Relaxed point defects in MgZnS2 (P-4m2)

Each is one defect in a periodic cell, named by the atoms that it adds and removes. Nearby atoms may have rearranged, and its site needn't be the most stable one. Unless it was free, the lattice is the bulk crystal's, which may come from another functional.

One interstitial Au atom (AuMg12S24Zn12, charge +3), relaxed in r2SCAN:
49
Lattice="-3.8998 -7.7996 -5.548 3.8998 -7.7996 5.548 -7.7996 3.8998 5.548" pbc="T T T"
S -3.685 -6.055 -4.065
Zn -5.85 -5.969 -2.773
Zn -1.908 -9.827 -2.283
Zn -1.882 -5.747 -2.33
S -5.632 -3.951 -1.624
S -5.881 -7.778 -1.368
S -1.904 -11.837 -1.326
S -1.87 -3.75 -1.34
S -1.938 -7.77 -1.136
Mg -7.657 -3.914 -0.441
Mg -3.864 -3.888 0.049
Mg -3.991 -7.789 0.166
Mg 0.093 -7.76 0.187
S 0.048 -9.823 1.428
S -7.968 -5.666 1.436
Au -9.719 -3.907 1.417
S -7.956 -2.129 1.404
S -3.913 -1.924 1.446
S -3.893 -9.797 1.462
S -3.967 -5.798 1.515
S -0.044 -5.735 1.492
S 0.196 -1.757 1.54
Zn -5.892 -9.728 2.638
Zn -1.906 -9.734 2.686
Zn -1.991 -5.842 2.806
Zn -5.8 -2.02 2.808
Zn -5.85 -5.765 2.852
Zn -2.068 -1.88 2.875
S -5.867 -11.74 3.873
S -5.924 -7.805 3.975
S 1.82 -7.811 3.959
S -5.905 -0.012 3.986
S -2.005 -7.843 4.052
S -5.885 -3.875 4.142
S -1.913 -3.859 4.064
Mg -3.995 -7.826 5.42
Mg -0.063 -7.82 5.488
Mg -3.874 -3.881 5.516
Mg -4.025 0.024 5.495
Mg -7.698 -7.87 5.576
Mg -0.016 -3.933 5.579
Mg -7.686 0.078 5.595
S -3.904 -5.906 6.891
S -3.964 -1.906 6.945
S 0.074 -5.911 6.966
Zn -5.809 -5.859 8.23
Zn -1.943 -5.927 8.151
Zn -5.879 -1.936 8.261
Mg -4.016 -3.934 10.739

One interstitial Au atom (AuMg12S24Zn12, charge +1), relaxed in r2SCAN:
49
Lattice="-3.8998 -7.7996 -5.548 3.8998 -7.7996 5.548 -7.7996 3.8998 5.548" pbc="T T T"
Zn -1.954 -9.753 -2.771
Zn -5.997 -5.855 -2.681
Zn -1.959 -5.861 -2.686
S -1.977 -11.699 -1.471
S -5.835 -3.891 -1.452
S -1.937 -3.888 -1.47
S -5.857 -7.813 -1.447
S -1.951 -7.817 -1.446
Mg -0.076 -11.636 -0.004
Mg -7.784 -7.808 0.028
Mg -3.903 -7.797 0.002
Mg -0.006 -7.789 0.01
Mg -7.746 -3.95 0.005
Mg -3.875 -3.899 -0.013
Mg -0.006 -3.905 0.008
Mg -0.064 -0.066 -0.002
S -3.875 -5.84 1.442
S -3.865 -1.948 1.435
S -0.108 -13.649 1.503
S -3.887 -9.75 1.454
S -0.006 -9.734 1.462
S -7.796 -5.856 1.47
S 0.003 -5.845 1.452
S 0.005 -1.966 1.467
S -7.698 -1.944 1.518
Zn -5.847 -9.75 2.693
Zn -5.82 -5.71 2.686
Zn -1.944 -9.742 2.775
Zn 1.934 -9.743 2.77
Zn -1.93 -5.835 2.773
Zn 1.94 -5.85 2.777
Zn -1.936 -1.959 2.774
Zn -5.687 -1.948 2.859
S -5.85 -11.794 4.036
S -5.86 -7.711 4.041
S -1.938 -7.792 4.072
S 1.939 -7.801 4.079
S -5.841 -3.887 4.116
S -1.958 -3.897 4.096
S -5.835 -0.01 4.126
Mg 0.002 -7.806 5.526
Mg -3.842 -7.745 5.532
Mg -0.014 -3.894 5.54
Au -5.847 -9.751 5.563
Mg -3.886 -3.897 5.559
S -0.025 -5.859 6.983
S -3.922 -5.845 7.001
S -3.913 -1.956 7.014
Zn -1.969 -5.994 8.233

One interstitial Au atom (AuMg12S24Zn12, charge -1), loosely relaxed in r2SCAN:
49
Lattice="-3.8998 -7.7996 -5.548 3.8998 -7.7996 5.548 -7.7996 3.8998 5.548" pbc="T T T"
Zn -6.097 -5.853 -2.609
S -1.944 -11.695 -1.455
S -1.948 -7.775 -1.466
S -1.945 -3.895 -1.514
S -5.889 -7.835 -1.361
S -5.925 -3.848 -1.392
Mg -3.892 -3.866 -0.064
Mg -3.874 -11.719 0.033
Mg -3.888 -7.787 0.01
Mg -0.019 -3.887 -0.016
Mg -7.912 -3.787 0.001
Mg -7.792 -7.787 0.124
S -0.023 -9.748 1.431
S -3.845 -5.789 1.393
S 0.002 -5.843 1.443
S -7.825 -5.747 1.418
S -3.769 -1.956 1.446
S -3.918 -9.75 1.462
S 0.034 -1.935 1.456
S -0.341 -13.645 1.635
S -7.473 -1.931 1.639
Zn -5.832 -5.632 2.634
Zn -9.744 -1.95 2.66
Zn -1.962 -9.762 2.755
Zn 1.948 -5.851 2.781
Zn -9.723 -5.833 2.786
Zn -1.939 -5.845 2.776
Zn -1.872 -1.938 2.803
Zn -5.845 -9.765 2.876
Zn -5.597 -1.948 2.907
S -5.889 -11.996 3.9
S -5.873 -7.52 3.889
S -1.957 -7.809 4.068
S 1.964 -7.816 4.074
S -1.913 -3.904 4.115
S -5.769 -3.881 4.163
S -5.797 -0.032 4.195
Mg -3.96 -7.91 5.482
Mg -7.771 -7.835 5.549
Mg 0.011 -7.836 5.509
Mg -7.783 -3.892 5.521
Mg -7.771 -11.652 5.554
Au -5.895 -9.737 5.562
Mg -3.838 -3.928 5.605
S -3.962 -5.955 6.912
S -0.072 -5.917 6.961
S -3.887 -1.974 7.058
Zn -2.035 -6.092 8.197
Zn -5.853 -5.848 8.273

One interstitial Au atom (AuMg12S24Zn12, charge -3), loosely relaxed in r2SCAN:
49
Lattice="-3.8998 -7.7996 -5.548 3.8998 -7.7996 5.548 -7.7996 3.8998 5.548" pbc="T T T"
Zn -5.851 -5.843 -2.797
S -5.904 -7.881 -1.654
S -2.032 -4.025 -1.723
S -5.843 -3.828 -1.549
S -2.053 -11.813 -1.33
S -2.237 -7.555 -1.064
Mg -0.201 -4.055 -0.174
Mg -3.825 -3.864 -0.08
Mg -3.928 -11.554 0.116
Mg -7.687 -4.084 0.107
Mg -4.352 -7.353 0.274
S -6.533 -6.092 0.983
S -0.492 -2.138 1.145
S -0.083 -13.694 1.337
Au -9.727 -5.087 1.335
S 0.166 -5.867 1.406
S -7.753 -1.978 1.41
S -4.054 -1.873 1.355
S -0.009 -9.711 1.467
S -3.913 -9.541 1.455
S -3.56 -5.514 1.594
Zn -9.792 -2.537 2.48
Zn -2.127 -2.036 2.684
Zn 1.936 -9.799 2.773
Zn -5.82 -9.671 2.787
Zn -1.952 -9.651 2.761
Zn -1.701 -5.731 2.763
Zn -5.879 -1.876 2.771
Zn -6.772 -5.798 3.247
Zn -9.09 -5.696 3.663
S -5.813 -11.65 4.003
S 1.947 -7.796 4.017
S -1.889 -7.714 4.091
S -5.809 -3.739 4.14
S -5.909 0.071 4.094
S -5.795 -7.831 4.201
S -1.907 -3.828 4.193
Mg -7.808 -7.745 5.524
Mg 0.046 -7.715 5.527
Mg -7.832 -3.92 5.476
Mg -3.892 -3.843 5.549
Mg -3.903 0.038 5.466
Mg -3.831 -7.799 5.556
S -3.915 -5.815 6.962
S -0.041 -5.788 7.004
S -3.859 -1.878 6.995
Zn -1.989 -5.799 8.303
Zn -5.78 -1.92 8.309
Mg -3.926 -3.98 11.023

One interstitial Au atom (AuMg12S24Zn12, charge -2, atomic moments summing to 0.5 μB), loosely relaxed in r2SCAN:
49
Lattice="-3.8998 -7.7996 -5.548 3.8998 -7.7996 5.548 -7.7996 3.8998 5.548" pbc="T T T"
Zn -2.036 -5.9 -2.793
Zn -5.915 -5.835 -2.797
S -5.96 -7.851 -1.604
S -2.17 -3.909 -1.572
S -1.924 -11.693 -1.322
S -2.091 -7.688 -1.304
Mg -0.236 -3.939 -0.112
Mg -7.821 -7.511 0.037
Mg 0.026 -11.685 0.087
Mg -3.874 -11.572 0.094
Mg -0.09 -7.658 0.065
Mg -4.192 -7.474 0.143
Mg -7.834 -4.173 0.058
Mg -4.144 -4.083 0.068
Au -9.772 -5.895 0.943
S -6.232 -5.833 0.867
S -0.609 -1.953 1.146
S -0.066 -13.693 1.422
S -0.02 -9.661 1.428
S -3.911 -9.563 1.436
S -7.903 -2.07 1.418
S -4.11 -2.019 1.42
S -3.302 -5.751 1.545
S 0.221 -5.721 1.476
Zn -1.961 -9.638 2.742
Zn -5.806 -9.662 2.772
Zn 1.901 -9.721 2.77
Zn -5.987 -1.951 2.753
Zn -2.193 -2.021 2.779
Zn -1.595 -5.788 2.925
Zn -6.411 -5.791 3.105
Zn -9.014 -5.726 3.251
S -2.051 -11.602 3.931
S -5.864 -11.655 4.004
S 1.932 -7.714 4.001
S -5.968 0.008 4.059
S -5.819 -7.798 4.201
S -1.862 -7.781 4.168
S -5.89 -3.787 4.207
S -1.908 -3.838 4.222
Mg -3.837 -7.841 5.58
Mg 0.081 -7.843 5.593
Mg -3.901 -3.817 5.59
S -3.952 -5.833 6.973
S -0.062 -5.826 6.966
S -3.811 -1.784 6.967
Zn -2.008 -5.848 8.295
Zn -5.687 -1.816 8.32
Mg -3.94 -3.885 11.005

One interstitial Au atom (AuMg12S24Zn12, atomic moments summing to 0.7 μB), relaxed in r2SCAN:
49
Lattice="-3.8998 -7.7996 -5.548 3.8998 -7.7996 5.548 -7.7996 3.8998 5.548" pbc="T T T"
Zn -6.044 -5.866 -2.643
S -1.959 -11.698 -1.46
S -1.948 -7.795 -1.465
S -1.942 -3.884 -1.499
S -5.867 -7.83 -1.398
S -5.879 -3.875 -1.426
Mg -3.893 -11.706 0.017
Mg -0.021 -11.688 -0.007
Mg -3.889 -7.792 0.01
Mg -7.828 -3.867 0.001
Mg -3.883 -3.883 -0.038
Mg -0.017 -3.893 -0.003
Mg -0.023 -0.009 0.002
Mg -7.785 -7.798 0.077
S -0.015 -9.745 1.44
S -7.816 -5.8 1.442
S -3.861 -5.814 1.422
S 0.006 -5.844 1.442
S -3.82 -1.952 1.444
S -3.902 -9.749 1.465
S 0.013 -1.947 1.462
S -0.228 -13.648 1.571
S -7.58 -1.939 1.584
Zn -5.832 -5.675 2.659
Zn -5.855 -9.758 2.784
Zn -1.949 -9.752 2.765
Zn -9.742 -5.848 2.778
Zn -1.929 -5.839 2.771
Zn 1.941 -5.85 2.78
Zn -1.908 -1.952 2.794
Zn -9.744 -1.949 2.758
Zn -5.648 -1.941 2.887
S -5.871 -11.893 3.967
S -5.863 -7.614 3.958
S -1.949 -7.799 4.069
S 1.952 -7.807 4.078
S -5.802 -3.884 4.137
S -1.934 -3.905 4.108
S -5.817 -0.016 4.167
Mg -3.898 -7.831 5.505
Mg 0.005 -7.823 5.517
Mg -7.793 -3.892 5.535
Au -5.877 -9.742 5.572
Mg -3.86 -3.913 5.582
S -3.938 -5.903 6.956
S -0.047 -5.89 6.973
S -3.906 -1.966 7.035
Zn -2.001 -6.037 8.223
Zn -5.858 -5.837 8.287

One interstitial Au atom (AuMg12S24Zn12, charge +2, atomic moments summing to 0.8 μB), relaxed in r2SCAN:
49
Lattice="-3.8998 -7.7996 -5.548 3.8998 -7.7996 5.548 -7.7996 3.8998 5.548" pbc="T T T"
Zn -5.839 -5.943 -2.792
Zn -1.879 -5.749 -2.455
Zn -1.942 -9.841 -2.429
S -5.674 -3.933 -1.594
S -1.927 -11.808 -1.363
S -5.864 -7.792 -1.408
S -1.892 -3.787 -1.375
S -1.949 -7.784 -1.21
Mg -7.647 -3.901 -0.326
Mg -3.871 -3.889 0.04
Mg -3.98 -7.791 0.126
Mg 0.073 -7.777 0.124
S 0.038 -9.804 1.43
S -7.887 -5.743 1.437
Au -9.716 -3.908 1.419
S -7.849 -2.036 1.418
S 0.126 -13.785 1.463
S -3.898 -9.786 1.464
S -3.952 -5.81 1.5
S -0.045 -5.781 1.477
S -3.903 -1.931 1.451
S 0.072 -1.854 1.513
Zn -5.875 -9.726 2.695
Zn -1.915 -9.729 2.705
Zn -5.865 -5.783 2.823
Zn -1.99 -5.843 2.802
Zn -5.821 -1.982 2.782
Zn -2.005 -1.915 2.824
S -5.861 -11.724 3.953
S -5.895 -7.797 4.023
S 1.832 -7.808 3.983
S -5.879 -0.002 4.034
S -1.993 -7.828 4.061
S -5.872 -3.871 4.118
S -1.932 -3.878 4.082
Mg -3.958 -7.811 5.468
Mg -0.058 -7.816 5.51
Mg -3.886 -3.884 5.525
Mg -3.97 0.01 5.511
Mg -7.732 -7.852 5.564
Mg -0.023 -3.928 5.576
Mg -7.723 0.043 5.586
S -3.89 -5.88 6.93
S 0.047 -5.895 6.979
S -3.94 -1.921 6.974
Zn -5.815 -5.854 8.243
Zn -1.935 -5.902 8.215
Zn -5.882 -1.943 8.262
Mg -4.033 -3.94 10.832
